Relaxed structures: R3c BiAlO3(11-20) on C2/c Nb2O5(100)

2 cells of BiAlO3(11-20) on 3 of Nb2O5(100), with [1-10-1] along [001]; the film is strained by +2.9% and −3.9% in the plane and +1.4% along its normal. The learned potential PET-MAD placed the film on the substrate, for up to three pairs of terminations. DFT then relaxed up to 6 Å on each side of the interface, with the rest of the substrate held and the rest of the film rigid, and the same atoms of each slab alone.

The interface (28 Al, 28 Bi, 36 Nb and 174 O atoms), relaxed in r2SCAN+rVV10:
266
Lattice="0 5.5447 0 -14.6041 0 0 0 0 51.2" pbc="T T F"
O -9.876 2.349 6.821
O -5.008 2.349 6.821
O -0.14 2.349 6.821
O -14.463 5.122 6.824
O -9.595 5.122 6.824
O -4.726 5.122 6.824
Nb -10.822 0.767 7.622
Nb -5.954 0.767 7.622
Nb -1.086 0.767 7.622
O -12.273 2.125 7.606
O -7.405 2.125 7.606
O -2.537 2.125 7.606
Nb -13.527 3.539 7.621
Nb -8.659 3.539 7.621
Nb -3.791 3.539 7.621
O -12.067 4.896 7.604
O -7.199 4.896 7.604
O -2.331 4.896 7.604
O -10.251 0.87 9.413
O -5.383 0.87 9.413
O -0.515 0.87 9.413
O -14.091 3.641 9.413
O -9.223 3.641 9.413
O -4.355 3.641 9.413
O -12.452 0.005 10.749
O -7.584 0.005 10.749
O -2.716 0.005 10.749
O -11.89 2.777 10.749
O -7.022 2.777 10.749
O -2.154 2.777 10.749
Nb -10.919 1.32 11.151
Nb -6.051 1.32 11.151
Nb -1.183 1.32 11.151
Nb -13.42 4.093 11.151
Nb -8.552 4.093 11.151
Nb -3.684 4.093 11.151
O -14.252 2.2 11.956
O -9.384 2.2 11.956
O -4.516 2.2 11.956
O -10.088 4.972 11.956
O -5.22 4.972 11.956
O -0.352 4.972 11.956
O -11.818 1.142 13.048
O -6.95 1.142 13.048
O -2.082 1.142 13.048
O -12.522 3.915 13.048
O -7.654 3.915 13.048
O -2.786 3.915 13.048
Nb -13.345 2.033 13.863
Nb -8.477 2.033 13.863
Nb -3.609 2.033 13.863
Nb -10.995 4.805 13.863
Nb -6.127 4.805 13.863
Nb -1.259 4.805 13.863
O -14.328 0.571 14.246
O -9.46 0.571 14.246
O -4.592 0.571 14.246
O -10.012 3.344 14.246
O -5.144 3.344 14.246
O -0.276 3.344 14.246
O -12.656 2.5 15.585
O -7.788 2.5 15.585
O -2.92 2.5 15.585
O -11.684 5.272 15.585
O -6.816 5.272 15.585
O -1.948 5.272 15.585
O -10.012 1.657 16.925
O -5.144 1.657 16.925
O -0.276 1.657 16.925
O -14.328 4.429 16.925
O -9.46 4.429 16.925
O -4.592 4.429 16.925
Nb -10.995 0.195 17.307
Nb -6.127 0.195 17.307
Nb -1.259 0.195 17.307
Nb -13.345 2.967 17.307
Nb -8.477 2.967 17.307
Nb -3.609 2.967 17.307
O -12.522 1.086 18.122
O -7.654 1.086 18.122
O -2.786 1.086 18.122
O -11.818 3.858 18.122
O -6.95 3.858 18.122
O -2.082 3.858 18.122
O -10.122 0.026 19.203
O -0.364 0.009 19.213
O -14.266 2.819 19.21
O -9.393 2.803 19.199
O -5.211 0.024 19.258
O -4.519 2.791 19.261
Nb -13.398 0.904 19.908
Nb -8.573 0.924 19.968
Nb -3.686 0.932 20.052
Nb -10.902 3.695 20.093
Nb -6.046 3.691 20.101
Nb -1.159 3.704 20.108
O -7.041 2.209 20.43
O -2.162 2.237 20.425
O -12.505 4.981 20.414
O -7.61 4.994 20.362
O -2.683 5.012 20.43
O -11.926 2.229 20.484
O -14.213 1.392 21.605
O -9.336 1.503 21.635
O -10.344 4.265 21.748
O -4.248 1.277 21.865
O -5.549 3.993 21.887
O -0.559 4.023 21.892
O -7.703 5.372 22.918
Nb -13.351 1.462 23.214
O -11.627 0.589 23.372
Nb -8.599 1.646 23.362
O -12.277 3.162 23.37
Nb -3.513 1.341 23.624
O -2.609 2.953 23.565
Nb -6.484 4.307 23.626
O -6.854 2.332 23.653
Nb -10.952 4.372 23.707
O -2.178 0.114 23.795
Nb -0.896 4.079 23.825
O -9.382 3.269 23.899
O -14.02 5.36 23.89
O -5.152 0.022 24.158
O -0.099 2.344 24.208
O -9.363 0.611 24.696
O -7.194 4.219 25.517
O -3.858 1.703 25.575
O -11.178 4.354 25.653
O -0.626 4.235 25.765
O -3.711 4.52 26.174
Bi -5.404 0.288 26.431
O -12.965 2.51 26.457
O -9.35 2.613 26.764
Bi -13.016 0.321 26.855
Bi -2.122 0.282 26.933
Bi -9.267 0.382 26.916
Al -11.197 3.027 26.884
Al -7.48 3.069 26.912
Al -3.815 2.922 26.978
Al -0.157 2.985 26.998
O -5.684 2.777 27.101
O -1.957 2.666 27.279
O -11.266 1.199 27.936
O -3.929 1.047 28.103
O -14.497 1.329 28.142
O -7.559 1.338 28.098
O -11.329 4.056 28.344
O -14.387 4.17 28.286
O -7.528 4.119 28.36
O -3.91 3.803 28.645
O -1.952 5.338 29.245
Bi -5.806 3.034 29.42
O -9.363 5.42 29.44
Al -7.51 0.106 29.546
Al -11.146 0.091 29.589
Al -0.148 0.059 29.578
Al -3.861 5.512 29.623
Bi -2.103 3.029 29.707
Bi -12.986 3.164 29.727
Bi -9.32 3.175 29.715
O -5.698 5.332 29.792
O -12.924 5.455 29.869
O -3.622 1.348 30.906
O -7.72 4.033 30.944
O -0.247 4.037 30.895
O -0.31 1.246 31.021
O -10.964 1.348 30.956
O -7.622 1.25 31.031
O -10.989 4.092 30.985
O -3.542 4.202 31.087
O -12.961 2.617 32.131
O -5.659 2.617 32.131
Bi -13.056 0.347 32.345
Bi -9.406 0.343 32.321
Bi -5.754 0.347 32.345
Bi -2.104 0.343 32.321
Al -11.145 2.821 32.334
Al -7.494 2.822 32.331
Al -3.843 2.821 32.334
Al -0.192 2.822 32.331
O -9.31 2.609 32.536
O -2.008 2.609 32.536
O -11.249 1.216 33.589
O -3.947 1.216 33.589
O -7.313 1.324 33.694
O -0.011 1.324 33.694
O -7.308 4.095 33.684
O -0.006 4.095 33.684
O -11.25 3.988 33.792
O -3.948 3.988 33.792
O -9.31 5.389 34.844
O -2.008 5.389 34.844
Al -11.145 0.049 35.045
Al -7.494 0.049 35.047
Al -3.843 0.049 35.045
Al -0.192 0.049 35.047
Bi -13.057 3.115 35.034
Bi -5.755 3.115 35.034
Bi -9.405 3.12 35.059
Bi -2.103 3.12 35.059
O -12.961 5.381 35.249
O -5.659 5.381 35.249
O -7.598 3.989 36.303
O -0.295 3.989 36.303
O -10.959 1.323 36.398
O -3.657 1.323 36.398
O -10.964 4.097 36.408
O -3.662 4.097 36.408
O -7.599 1.215 36.506
O -0.297 1.215 36.506
O -12.961 2.617 37.558
O -5.659 2.617 37.558
Bi -9.406 0.343 37.748
Bi -2.104 0.343 37.748
Bi -13.056 0.347 37.773
Bi -5.754 0.347 37.773
Al -11.145 2.821 37.761
Al -7.494 2.822 37.759
Al -3.843 2.821 37.761
Al -0.192 2.822 37.759
O -9.31 2.609 37.963
O -2.008 2.609 37.963
O -11.249 1.216 39.016
O -3.947 1.216 39.016
O -7.321 4.081 39.109
O -0.019 4.081 39.109
O -14.56 1.332 39.154
O -7.258 1.332 39.154
O -11.259 4.006 39.18
O -3.957 4.006 39.18
O -9.288 5.497 40.196
O -1.986 5.497 40.196
Bi -9.325 3.203 40.337
Bi -2.023 3.203 40.337
Bi -13 3.165 40.428
Bi -5.698 3.165 40.428
Al -11.125 0.14 40.567
Al -3.823 0.14 40.567
Al -7.466 0.154 40.586
Al -0.164 0.154 40.586
O -12.941 5.357 40.775
O -5.639 5.357 40.775
O -7.761 4.104 41.697
O -0.459 4.104 41.697
O -10.768 4.163 41.752
O -3.465 4.163 41.752
O -10.934 1.355 41.994
O -3.632 1.355 41.994
O -7.651 1.312 42.052
O -0.349 1.312 42.052
O -12.943 3.036 42.9
O -5.641 3.036 42.9
Al -7.592 2.939 43.087
Al -0.29 2.939 43.087
Al -11.009 2.962 43.089
Al -3.707 2.962 43.089
Bi -9.319 0.269 43.214
Bi -2.017 0.269 43.214
O -9.307 2.446 43.648
O -2.005 2.446 43.648
Bi -12.959 5.133 43.681
Bi -5.657 5.133 43.681
O -11.205 4.239 44.382
O -7.412 4.227 44.361
O -3.903 4.239 44.382
O -0.11 4.227 44.361

The strained slab of R3c BiAlO3(11-20) alone (28 Al, 28 Bi and 84 O atoms), relaxed in r2SCAN+rVV10:
140
Lattice="0 5.5447 0 -14.6041 0 0 0 0 32" pbc="T T F"
O -3.662 3.596 6.516
O -0.368 3.612 6.507
Bi -2.019 4.744 6.936
O -7.624 4.894 7.03
O -11.056 4.885 7.051
O -5.952 2.598 7.532
O -12.713 2.612 7.556
Bi -12.865 0.437 7.833
O -9.329 2.782 7.82
Bi -5.809 0.447 7.853
Al -11.108 3.338 7.913
Al -7.549 3.346 7.891
Bi -9.328 0.435 8.093
Al -3.972 2.942 8.13
Al -0.047 2.959 8.125
O -2.001 3.168 8.434
O -4.117 1.479 9.219
O -11.401 1.095 9.251
O -7.268 1.12 9.27
O -14.514 1.518 9.275
O -4.287 4.246 9.328
O -14.301 4.29 9.29
O -7.367 3.974 9.548
O -11.248 3.947 9.585
O -9.321 5.401 10.426
O -2.01 5.35 10.423
Al -3.847 0.17 10.546
Al -0.184 0.161 10.563
Al -11.173 0.027 10.734
Al -7.48 0.024 10.738
Bi -13.027 3.13 10.771
Bi -9.341 3.103 10.845
Bi -5.66 3.158 10.779
Bi -2.046 3.157 10.778
O -5.668 5.408 11.046
O -12.967 5.403 11.07
O -0.324 3.94 11.96
O -3.693 4.005 12.029
O -0.332 1.201 12.146
O -10.926 1.34 12.054
O -7.66 1.27 12.132
O -3.656 1.262 12.068
O -10.895 4.112 12.122
O -7.701 4.056 12.066
O -12.969 2.599 13.238
O -5.667 2.599 13.238
Bi -9.414 0.325 13.428
Bi -2.112 0.325 13.428
Al -11.153 2.804 13.441
Al -7.502 2.804 13.439
Al -3.851 2.804 13.441
Al -0.2 2.804 13.439
Bi -13.064 0.33 13.453
Bi -5.762 0.33 13.453
O -9.318 2.591 13.643
O -2.015 2.591 13.643
O -11.256 1.199 14.696
O -3.954 1.199 14.696
O -7.32 1.307 14.802
O -0.018 1.307 14.802
O -7.315 4.078 14.792
O -0.013 4.078 14.792
O -11.257 3.97 14.899
O -3.955 3.97 14.899
O -9.318 5.372 15.952
O -2.016 5.372 15.952
Bi -13.065 3.098 16.142
Bi -5.763 3.098 16.142
Al -11.153 0.032 16.152
Al -7.502 0.032 16.154
Al -3.851 0.032 16.152
Al -0.2 0.032 16.154
Bi -9.413 3.103 16.166
Bi -2.111 3.103 16.166
O -12.969 5.364 16.357
O -5.666 5.364 16.357
O -7.605 3.971 17.41
O -0.303 3.971 17.41
O -10.966 1.306 17.505
O -3.664 1.306 17.505
O -10.971 4.08 17.515
O -3.669 4.08 17.515
O -7.606 1.198 17.613
O -0.304 1.198 17.613
O -12.969 2.599 18.665
O -5.667 2.599 18.665
Bi -13.064 0.33 18.88
Bi -9.414 0.325 18.855
Bi -5.762 0.33 18.88
Bi -2.112 0.325 18.855
Al -11.153 2.804 18.868
Al -7.502 2.804 18.866
Al -3.851 2.804 18.868
Al -0.2 2.804 18.866
O -9.318 2.591 19.07
O -2.015 2.591 19.07
O -11.256 1.199 20.124
O -3.954 1.199 20.124
O -7.329 4.064 20.216
O -0.027 4.064 20.216
O -14.568 1.315 20.261
O -7.266 1.315 20.261
O -11.267 3.989 20.288
O -3.965 3.989 20.288
O -9.295 5.479 21.303
O -1.993 5.479 21.303
Bi -9.333 3.186 21.445
Bi -2.031 3.186 21.445
Bi -13.008 3.148 21.535
Bi -5.706 3.148 21.535
Al -11.132 0.123 21.675
Al -7.474 0.136 21.693
Al -3.83 0.123 21.675
Al -0.172 0.136 21.693
O -12.949 5.34 21.882
O -5.647 5.34 21.882
O -7.768 4.086 22.805
O -0.466 4.086 22.805
O -10.775 4.146 22.859
O -3.473 4.146 22.859
O -10.942 1.338 23.101
O -3.64 1.338 23.101
O -7.658 1.295 23.159
O -0.356 1.295 23.159
O -12.95 3.018 24.007
O -5.648 3.018 24.007
Al -11.017 2.944 24.196
Al -7.6 2.922 24.194
Al -3.715 2.944 24.196
Al -0.298 2.922 24.194
Bi -9.326 0.252 24.322
Bi -2.024 0.252 24.322
O -9.315 2.428 24.755
O -2.013 2.428 24.755
Bi -12.967 5.116 24.788
Bi -5.665 5.116 24.788
O -11.212 4.221 25.489
O -7.42 4.21 25.468
O -3.91 4.221 25.489
O -0.117 4.21 25.468

The strained slab of R3c BiAlO3(11-20) alone (28 Al, 28 Bi and 84 O atoms), relaxed in r2SCAN+rVV10:
140
Lattice="0 5.5447 0 -14.6041 0 0 0 0 32" pbc="T T F"
O -8.292 4.013 6.631
O -8.42 1.391 6.682
O -4.969 1.841 6.666
O -1.095 4.089 6.901
O -11.05 0.693 7.027
Bi -10.096 2.585 7.357
O -2.843 0.698 7.474
Bi -6.862 2.651 7.567
Bi -3.155 2.905 7.612
Al -8.194 5.44 7.593
O -14.105 0.706 7.713
Al -1.219 0.059 7.817
Al -4.717 0.563 7.963
Bi -14.175 3.029 8.012
O -6.496 0.226 8.081
Al -12.338 0.55 8.143
O -1.333 2.268 9.034
O -8.866 2.141 9.143
O -4.378 4.667 9.082
O -12.07 1.948 9.236
O -12.049 4.761 9.245
O -4.503 1.888 9.292
O -8.742 4.912 9.257
O -1.31 4.945 9.464
O -14.003 3.502 10.283
O -6.676 3.566 10.294
Bi -6.802 0.217 10.535
Bi -10.357 0.253 10.539
Al -12.153 3.284 10.51
Al -8.573 3.31 10.499
Al -4.84 3.28 10.512
Bi -3.121 0.259 10.608
Al -1.245 3.338 10.58
Bi -14.052 0.283 10.774
O -3.023 3.515 10.915
O -10.374 3.575 10.872
O -4.999 4.989 11.764
O -0.999 2.011 11.895
O -8.341 2.11 11.93
O -12.387 4.901 11.889
O -8.356 4.892 11.879
O -12.328 2.142 12.015
O -5.001 2.196 12.045
O -0.963 4.78 12.006
O -10.345 0.771 13.093
O -3.043 0.771 13.093
Al -12.18 0.567 13.294
Al -8.529 0.567 13.296
Al -4.878 0.567 13.294
Al -1.227 0.567 13.296
Bi -14.092 3.046 13.283
Bi -10.44 3.041 13.307
Bi -6.79 3.046 13.283
Bi -3.138 3.041 13.307
O -13.996 0.779 13.498
O -6.694 0.779 13.498
O -8.632 2.172 14.551
O -1.33 2.172 14.551
O -11.993 4.838 14.646
O -4.691 4.838 14.646
O -11.998 2.064 14.656
O -4.696 2.064 14.656
O -8.634 4.945 14.754
O -1.331 4.945 14.754
O -13.996 3.544 15.807
O -6.694 3.544 15.807
Bi -14.091 0.268 16.021
Bi -10.441 0.273 15.997
Bi -6.789 0.268 16.021
Bi -3.139 0.273 15.997
Al -12.18 3.339 16.009
Al -8.529 3.339 16.007
Al -4.878 3.339 16.009
Al -1.227 3.339 16.007
O -10.345 3.552 16.212
O -3.043 3.552 16.212
O -12.283 4.944 17.265
O -4.981 4.944 17.265
O -8.342 2.065 17.36
O -1.04 2.065 17.36
O -8.347 4.836 17.37
O -1.045 4.836 17.37
O -12.285 2.173 17.468
O -4.982 2.173 17.468
O -10.345 0.771 18.52
O -3.043 0.771 18.52
Al -12.18 0.567 18.721
Al -8.529 0.567 18.723
Al -4.878 0.567 18.721
Al -1.227 0.567 18.723
Bi -14.092 3.046 18.71
Bi -10.44 3.041 18.735
Bi -6.79 3.046 18.71
Bi -3.138 3.041 18.735
O -13.996 0.779 18.925
O -6.694 0.779 18.925
O -8.632 2.172 19.979
O -1.33 2.172 19.979
O -11.948 4.819 20.041
O -4.646 4.819 20.041
O -11.977 2.052 20.1
O -4.675 2.052 20.1
O -8.65 4.963 20.221
O -1.348 4.963 20.221
O -14.008 3.549 21.202
O -6.706 3.549 21.202
Bi -10.489 0.258 21.39
Bi -3.186 0.258 21.39
Al -8.511 3.289 21.45
Al -1.209 3.289 21.45
Bi -14.128 0.27 21.469
Bi -6.826 0.27 21.469
Al -12.19 3.321 21.466
Al -4.888 3.321 21.466
O -10.311 3.553 21.672
O -3.009 3.553 21.672
O -12.289 4.91 22.584
O -4.987 4.91 22.584
O -8.291 1.936 22.703
O -0.989 1.936 22.703
O -12.266 2.203 22.928
O -4.964 2.203 22.928
O -8.295 4.808 22.989
O -0.993 4.808 22.989
Al -8.517 0.705 24.096
Al -1.215 0.705 24.096
Al -12.175 0.023 24.242
Al -4.873 0.023 24.242
O -10.457 0.648 24.221
O -3.155 0.648 24.221
Bi -10.432 2.972 24.156
Bi -3.13 2.972 24.156
Bi -14.028 2.925 24.323
Bi -6.726 2.925 24.323
O -13.814 0.72 24.523
O -6.511 0.72 24.523
O -12.065 4.063 25.213
O -4.763 4.063 25.213
O -8.58 2.052 25.296
O -1.278 2.052 25.296

The interface (28 Al, 28 Bi, 36 Nb and 174 O atoms), relaxed in r2SCAN+rVV10:
266
Lattice="0 5.5447 0 -14.6041 0 0 0 0 51.2" pbc="T T F"
O -9.876 2.349 6.859
O -5.008 2.349 6.859
O -0.14 2.349 6.859
O -14.463 5.122 6.862
O -9.595 5.122 6.862
O -4.726 5.122 6.862
O -12.273 2.125 7.644
O -7.405 2.125 7.644
O -2.537 2.125 7.644
O -12.067 4.896 7.642
O -7.199 4.896 7.642
O -2.331 4.896 7.642
Nb -10.822 0.767 7.66
Nb -5.954 0.767 7.66
Nb -1.086 0.767 7.66
Nb -13.527 3.539 7.659
Nb -8.659 3.539 7.659
Nb -3.791 3.539 7.659
O -10.251 0.87 9.451
O -5.383 0.87 9.451
O -0.515 0.87 9.451
O -14.091 3.641 9.451
O -9.223 3.641 9.451
O -4.355 3.641 9.451
O -12.452 0.005 10.787
O -7.584 0.005 10.787
O -2.716 0.005 10.787
O -11.89 2.777 10.787
O -7.022 2.777 10.787
O -2.154 2.777 10.787
Nb -10.919 1.32 11.188
Nb -6.051 1.32 11.188
Nb -1.183 1.32 11.188
Nb -13.42 4.093 11.189
Nb -8.552 4.093 11.189
Nb -3.684 4.093 11.189
O -14.252 2.2 11.994
O -9.384 2.2 11.994
O -4.516 2.2 11.994
O -10.088 4.972 11.994
O -5.22 4.972 11.994
O -0.352 4.972 11.994
O -11.818 1.142 13.086
O -6.95 1.142 13.086
O -2.082 1.142 13.086
O -12.522 3.915 13.086
O -7.654 3.915 13.086
O -2.786 3.915 13.086
Nb -13.345 2.033 13.901
Nb -8.477 2.033 13.901
Nb -3.609 2.033 13.901
Nb -10.995 4.805 13.901
Nb -6.127 4.805 13.901
Nb -1.259 4.805 13.901
O -14.328 0.571 14.284
O -9.46 0.571 14.284
O -4.592 0.571 14.284
O -10.012 3.344 14.284
O -5.144 3.344 14.284
O -0.276 3.344 14.284
O -12.656 2.5 15.623
O -7.788 2.5 15.623
O -2.92 2.5 15.623
O -11.684 5.272 15.623
O -6.816 5.272 15.623
O -1.948 5.272 15.623
O -10.012 1.657 16.963
O -5.144 1.657 16.963
O -0.276 1.657 16.963
O -14.328 4.429 16.963
O -9.46 4.429 16.963
O -4.592 4.429 16.963
Nb -10.995 0.195 17.345
Nb -6.127 0.195 17.345
Nb -1.259 0.195 17.345
Nb -13.345 2.967 17.345
Nb -8.477 2.967 17.345
Nb -3.609 2.967 17.345
O -12.522 1.086 18.16
O -7.654 1.086 18.16
O -2.786 1.086 18.16
O -11.818 3.858 18.16
O -6.95 3.858 18.16
O -2.082 3.858 18.16
O -10.1 0.026 19.247
O -9.385 2.784 19.239
O -5.24 0.014 19.262
O -0.382 0.034 19.287
O -14.247 2.824 19.275
O -4.53 2.823 19.268
Nb -3.691 0.913 20.026
Nb -10.935 3.688 19.987
Nb -13.454 0.939 20.101
Nb -8.573 0.927 20.076
Nb -6.05 3.719 20.115
Nb -1.18 3.705 20.122
O -2.116 2.213 20.436
O -12.468 4.982 20.41
O -7.611 4.985 20.412
O -11.868 2.221 20.458
O -7.053 2.263 20.494
O -2.751 4.972 20.479
O -4.312 1.424 21.693
O -10.168 3.998 21.734
O -9.232 1.178 21.816
O -13.983 1.424 21.827
O -0.68 4.119 21.949
O -5.61 4.273 21.932
O -12.027 0.002 22.854
O -5.88 2.139 23.414
Nb -11.082 3.962 23.352
O -2.812 3.113 23.481
O -2.89 0.188 23.572
Nb -12.975 1.412 23.567
Nb -4.01 1.757 23.576
O -12.951 3.323 23.641
Nb -6.511 3.9 23.599
Nb -1.428 4.621 23.639
O -7.56 0.024 23.724
Nb -8.991 1.241 23.745
O -10.878 2.039 23.704
O -8.239 2.976 23.761
O -14.55 0.316 24.12
O -10.091 5.012 24.512
O -5.514 4.152 25.174
O -4.681 1.528 25.442
O -1.332 4.141 25.447
O -12.66 1.329 25.567
O -8.973 1.323 25.73
O -1.659 1.462 25.755
Bi -14.519 0.445 26.465
O -10.762 3.143 26.458
Al -5.209 2.995 26.646
O -7.052 2.631 26.781
Al -1.527 2.953 26.814
Bi -10.61 5.431 26.799
Bi -3.312 0.53 26.872
Al -8.976 2.708 26.906
Bi -7.005 0.431 26.965
O -14.275 2.683 27.008
Al -12.439 2.656 26.978
O -3.386 2.975 26.999
O -8.887 4.348 27.744
O -5.156 1.338 28.083
O -9.006 1.479 28.232
O -12.401 4.184 28.161
O -5.297 4.155 28.165
O -12.196 1.477 28.276
O -1.746 1.483 28.299
O -1.535 4.198 28.258
Bi -3.35 3.209 29.284
O -7.086 5.543 29.257
O -14.293 5.524 29.433
Al -5.221 0.143 29.54
Al -12.492 0.185 29.493
Bi -6.965 3.23 29.532
Bi -14.392 3.29 29.461
Al -8.88 0.239 29.582
Al -1.532 0.185 29.586
Bi -10.829 3.168 29.655
O -10.648 5.419 29.676
O -3.403 5.455 29.661
O -12.543 4.073 30.791
O -8.668 4.166 30.791
O -5.446 4.162 30.811
O -5.363 1.37 30.941
O -1.384 4.184 30.872
O -12.528 1.326 31.004
O -8.713 1.405 30.969
O -1.411 1.381 30.985
O -10.668 2.737 32.053
O -3.366 2.737 32.053
Bi -14.415 0.463 32.243
Bi -7.113 0.463 32.243
Bi -10.764 0.468 32.268
Bi -3.462 0.468 32.268
Al -12.504 2.942 32.254
Al -8.852 2.942 32.256
Al -5.202 2.942 32.254
Al -1.55 2.942 32.256
O -14.319 2.729 32.458
O -7.017 2.729 32.458
O -8.956 1.337 33.512
O -1.654 1.337 33.512
O -12.322 1.445 33.617
O -5.02 1.445 33.617
O -12.317 4.216 33.607
O -5.015 4.216 33.607
O -8.957 4.108 33.714
O -1.655 4.108 33.714
O -14.319 5.51 34.767
O -7.018 5.51 34.767
Al -12.503 0.17 34.97
Al -8.853 0.17 34.968
Al -5.201 0.17 34.97
Al -1.551 0.17 34.968
Bi -14.415 3.24 34.981
Bi -10.764 3.236 34.957
Bi -7.113 3.24 34.981
Bi -3.462 3.236 34.957
O -10.668 5.502 35.172
O -3.366 5.502 35.172
O -12.607 4.109 36.225
O -5.305 4.109 36.225
O -8.666 1.444 36.32
O -1.364 1.444 36.32
O -8.671 4.217 36.33
O -1.369 4.217 36.33
O -12.608 1.336 36.428
O -5.306 1.336 36.428
O -10.668 2.737 37.48
O -3.366 2.737 37.48
Bi -14.415 0.463 37.67
Bi -10.764 0.468 37.695
Bi -7.113 0.463 37.67
Bi -3.462 0.468 37.695
Al -12.504 2.942 37.681
Al -8.852 2.942 37.683
Al -5.202 2.942 37.681
Al -1.55 2.942 37.683
O -14.319 2.729 37.886
O -7.017 2.729 37.886
O -8.956 1.337 38.939
O -1.654 1.337 38.939
O -12.331 1.415 39.018
O -5.029 1.415 39.018
O -8.976 4.117 39.121
O -1.674 4.117 39.121
O -12.335 4.182 39.061
O -5.033 4.182 39.061
O -14.32 5.485 40.132
O -7.018 5.485 40.132
Bi -14.353 3.285 40.345
Bi -10.704 3.312 40.345
Bi -7.051 3.285 40.345
Bi -3.402 3.312 40.345
Al -12.509 0.201 40.437
Al -8.837 0.189 40.438
Al -5.207 0.201 40.437
Al -1.535 0.189 40.438
O -10.668 5.522 40.604
O -3.366 5.522 40.604
O -12.625 4.181 41.719
O -5.323 4.181 41.719
O -12.741 1.394 41.792
O -8.593 1.428 41.752
O -5.439 1.394 41.792
O -1.291 1.428 41.752
O -8.692 4.213 41.752
O -1.39 4.213 41.752
Al -12.539 2.822 42.91
O -10.672 2.807 42.918
Al -8.804 2.827 42.905
Al -5.237 2.822 42.91
O -3.37 2.807 42.918
Al -1.502 2.827 42.905
O -14.32 2.87 43.34
O -7.018 2.87 43.34
Bi -14.324 0.669 43.419
Bi -10.68 0.655 43.425
Bi -7.022 0.669 43.419
Bi -3.377 0.655 43.425
O -12.394 1.564 44.342
O -8.948 1.559 44.321
O -5.092 1.564 44.342
O -1.646 1.559 44.321

The strained slab of R3c BiAlO3(11-20) alone (28 Al, 28 Bi and 84 O atoms), relaxed in r2SCAN+rVV10:
140
Lattice="0 5.5447 0 -14.6041 0 0 0 0 32" pbc="T T F"
O -12.59 1.578 6.644
O -8.711 1.585 6.625
O -5.289 1.577 6.644
O -1.409 1.585 6.625
Bi -14.312 0.67 7.535
Bi -7.01 0.669 7.535
Bi -10.652 0.691 7.552
Bi -3.35 0.691 7.552
O -10.648 2.899 7.609
O -3.346 2.899 7.608
O -14.302 2.809 8.086
Al -12.431 2.848 8.06
Al -8.872 2.844 8.057
O -7 2.809 8.086
Al -5.129 2.848 8.059
Al -1.57 2.844 8.057
O -9.103 1.419 9.175
O -1.8 1.418 9.175
O -12.185 1.452 9.212
O -4.884 1.452 9.212
O -12.309 4.239 9.211
O -8.966 4.209 9.246
O -5.007 4.238 9.211
O -1.664 4.209 9.245
O -14.297 0.013 10.327
O -6.995 0.013 10.327
Al -12.464 0.222 10.527
Al -8.839 0.23 10.527
Al -5.162 0.222 10.527
Al -1.537 0.23 10.527
Bi -14.331 3.344 10.625
Bi -10.681 3.313 10.614
Bi -7.028 3.344 10.624
Bi -3.379 3.313 10.613
O -10.647 5.504 10.852
O -3.345 5.504 10.854
O -12.618 4.154 11.845
O -5.316 4.154 11.845
O -8.65 1.448 11.945
O -1.348 1.448 11.945
O -8.643 4.22 11.906
O -1.341 4.22 11.906
O -12.595 1.378 12.019
O -5.293 1.378 12.019
O -10.644 2.769 13.086
O -3.342 2.769 13.086
Bi -14.391 0.495 13.276
Bi -10.74 0.5 13.301
Bi -7.089 0.495 13.276
Bi -3.438 0.5 13.301
Al -12.48 2.974 13.287
Al -8.828 2.974 13.289
Al -5.178 2.974 13.287
Al -1.526 2.974 13.289
O -14.295 2.761 13.491
O -6.993 2.761 13.491
O -8.932 1.369 14.544
O -1.63 1.369 14.544
O -12.298 1.477 14.65
O -4.996 1.477 14.65
O -12.293 4.248 14.64
O -4.991 4.248 14.64
O -8.933 4.14 14.747
O -1.631 4.14 14.747
O -14.295 5.542 15.8
O -6.993 5.542 15.8
Al -12.479 0.201 16.003
Al -8.829 0.202 16.001
Al -5.177 0.201 16.003
Al -1.527 0.202 16.001
Bi -14.391 3.272 16.014
Bi -10.74 3.268 15.99
Bi -7.089 3.272 16.014
Bi -3.438 3.268 15.99
O -10.644 5.534 16.205
O -3.342 5.534 16.205
O -12.583 4.141 17.258
O -5.281 4.141 17.258
O -8.642 1.475 17.353
O -1.34 1.475 17.353
O -8.647 4.249 17.363
O -1.345 4.249 17.363
O -12.584 1.368 17.461
O -5.282 1.368 17.461
O -10.644 2.769 18.514
O -3.342 2.769 18.514
Bi -14.391 0.495 18.703
Bi -10.74 0.5 18.728
Bi -7.089 0.495 18.703
Bi -3.438 0.5 18.728
Al -12.48 2.974 18.714
Al -8.828 2.974 18.716
Al -5.178 2.974 18.714
Al -1.526 2.974 18.716
O -14.295 2.761 18.919
O -6.993 2.761 18.919
O -8.932 1.369 19.972
O -1.63 1.369 19.972
O -12.307 1.446 20.051
O -5.005 1.446 20.051
O -12.311 4.214 20.094
O -5.009 4.214 20.094
O -8.951 4.149 20.154
O -1.65 4.149 20.154
O -14.296 5.517 21.165
O -6.994 5.517 21.165
Bi -14.329 3.317 21.378
Bi -10.68 3.344 21.378
Bi -7.027 3.317 21.378
Bi -3.378 3.344 21.378
Al -12.485 0.233 21.47
Al -8.813 0.221 21.471
Al -5.183 0.233 21.47
Al -1.511 0.221 21.471
O -10.644 0.009 21.637
O -3.342 0.009 21.637
O -12.716 1.426 22.825
O -5.414 1.426 22.825
O -8.569 1.459 22.785
O -1.267 1.459 22.785
O -12.601 4.213 22.752
O -8.668 4.244 22.785
O -5.299 4.213 22.752
O -1.366 4.244 22.785
Al -12.515 2.854 23.943
Al -8.78 2.859 23.938
Al -5.213 2.854 23.943
Al -1.478 2.859 23.938
O -10.648 2.839 23.951
O -3.345 2.839 23.951
O -14.296 2.902 24.373
O -6.994 2.902 24.373
Bi -14.3 0.701 24.452
Bi -10.655 0.687 24.458
Bi -6.998 0.701 24.452
Bi -3.353 0.687 24.458
O -12.369 1.595 25.375
O -8.924 1.59 25.354
O -5.067 1.595 25.375
O -1.622 1.59 25.354
